Relaxed surfaces of WMo (Fd-3m)

Miller indices refer to the conventional cell with roughly a = 6.3 Å. A slab's termination, or an adsorbate's site, needn't be the most stable one. Unless it was free, the lattice is the bulk crystal's, which may come from another functional.

A (110) slab with O added as an adsorbate (Mo16OW16), relaxed in RPBE with the first 16 atoms held:
33
Lattice="4.5058 6.3722 0 -4.5058 6.3722 0 0 0 21.4988" pbc="T T F"
Mo 1.126 2.371 6.184
Mo -1.126 4.001 6.184
W -3.379 5.584 6.21
W 1.126 5.584 6.21
W -1.126 7.161 6.21
W 3.379 7.161 6.21
Mo 1.126 8.743 6.184
Mo -1.126 10.373 6.184
W -1.126 2.387 8.361
W 1.126 3.985 8.361
Mo -1.126 5.579 8.373
Mo 3.379 5.579 8.373
Mo -3.379 7.166 8.373
Mo 1.126 7.166 8.373
W -1.126 8.759 8.361
W 1.126 10.357 8.361
Mo 1.141 2.392 10.638
Mo -1.117 3.978 10.609
W -3.369 5.573 10.647
W 1.124 5.567 10.644
W 3.38 7.174 10.629
Mo 1.123 8.774 10.639
Mo -1.115 10.359 10.609
W -1.124 7.172 10.653
W -1.098 2.413 12.789
W 1.118 3.992 12.772
Mo 3.42 5.531 12.811
Mo -3.433 7.175 12.842
Mo 1.26 7.176 12.795
W 1.12 10.322 12.777
Mo -1.115 5.572 12.874
W -1.121 8.731 12.865
O -1.717 7.202 14.05

A (110) slab with O added as an adsorbate (Mo16OW16), relaxed in RPBE with the first 16 atoms held:
33
Lattice="4.5058 6.3722 0 -4.5058 6.3722 0 0 0 21.4988" pbc="T T F"
Mo 1.126 2.371 6.184
Mo -1.126 4.001 6.184
W -3.379 5.584 6.21
W 1.126 5.584 6.21
W -1.126 7.161 6.21
W 3.379 7.161 6.21
Mo 1.126 8.743 6.184
Mo -1.126 10.373 6.184
W -1.126 2.387 8.361
W 1.126 3.985 8.361
Mo -1.126 5.579 8.373
Mo 3.379 5.579 8.373
Mo -3.379 7.166 8.373
Mo 1.126 7.166 8.373
W -1.126 8.759 8.361
W 1.126 10.357 8.361
Mo 1.125 2.382 10.635
Mo -1.121 3.98 10.641
W -3.371 5.575 10.647
W 1.129 5.58 10.639
W -1.116 7.17 10.626
W 3.392 7.169 10.627
Mo 1.138 8.765 10.639
Mo -1.134 10.35 10.612
W 1.236 3.98 12.771
Mo 3.413 5.588 12.811
Mo 1.103 7.148 12.793
Mo -3.402 7.219 12.798
W -1.103 8.747 12.789
W 1.062 10.35 12.808
W -1.102 2.425 12.861
Mo -1.084 5.556 12.875
O -1.827 3.942 14.046

A (110) slab with O added as an adsorbate (Mo16OW16), relaxed in RPBE with the first 16 atoms held:
33
Lattice="4.5058 6.3722 0 -4.5058 6.3722 0 0 0 21.4988" pbc="T T F"
Mo 1.126 2.371 6.184
Mo -1.126 4.001 6.184
W -3.379 5.584 6.21
W 1.126 5.584 6.21
W -1.126 7.161 6.21
W 3.379 7.161 6.21
Mo 1.126 8.743 6.184
Mo -1.126 10.373 6.184
W -1.126 2.387 8.361
W 1.126 3.985 8.361
Mo -1.126 5.579 8.373
Mo 3.379 5.579 8.373
Mo -3.379 7.166 8.373
Mo 1.126 7.166 8.373
W -1.126 8.759 8.361
W 1.126 10.357 8.361
Mo 1.137 2.395 10.642
Mo -1.126 3.968 10.604
W -3.37 5.574 10.65
W 1.117 5.574 10.65
W -1.126 7.172 10.641
W 3.379 7.173 10.645
Mo 1.116 8.767 10.642
Mo -1.126 10.373 10.598
W -1.126 2.389 12.786
W 1.126 3.968 12.776
Mo 3.379 5.541 12.802
Mo -3.419 7.175 12.846
Mo 1.166 7.175 12.846
W -1.126 8.761 12.844
W 1.127 10.34 12.776
Mo -1.126 5.527 12.857
O -1.126 7.196 14.059

A (110) slab with CO added as an adsorbate (CMo16OW16), relaxed in RPBE with the first 16 atoms held:
34
Lattice="4.5058 6.3722 0 -4.5058 6.3722 0 0 0 21.4988" pbc="T T F"
Mo 1.126 2.371 6.184
Mo -1.126 4.001 6.184
W -3.379 5.584 6.21
W 1.126 5.584 6.21
W -1.126 7.161 6.21
W 3.379 7.161 6.21
Mo 1.126 8.743 6.184
Mo -1.126 10.373 6.184
W -1.126 2.387 8.361
W 1.126 3.985 8.361
Mo -1.126 5.579 8.373
Mo 3.379 5.579 8.373
Mo -3.379 7.166 8.373
Mo 1.126 7.166 8.373
W -1.126 8.759 8.361
W 1.126 10.357 8.361
Mo 1.136 2.394 10.644
Mo -1.127 3.977 10.629
W -3.378 5.573 10.64
W 1.128 5.574 10.641
W -1.131 7.149 10.621
W 3.38 7.179 10.639
Mo 1.115 8.764 10.642
Mo -1.132 10.377 10.601
W -1.126 2.397 12.799
W 1.121 3.974 12.796
Mo -1.133 5.549 12.799
Mo 3.377 5.567 12.806
Mo -3.399 7.178 12.82
Mo 1.149 7.171 12.807
W 1.136 10.347 12.787
W -1.136 8.764 12.878
C -0.628 8.663 14.851
O -0.378 8.61 15.993
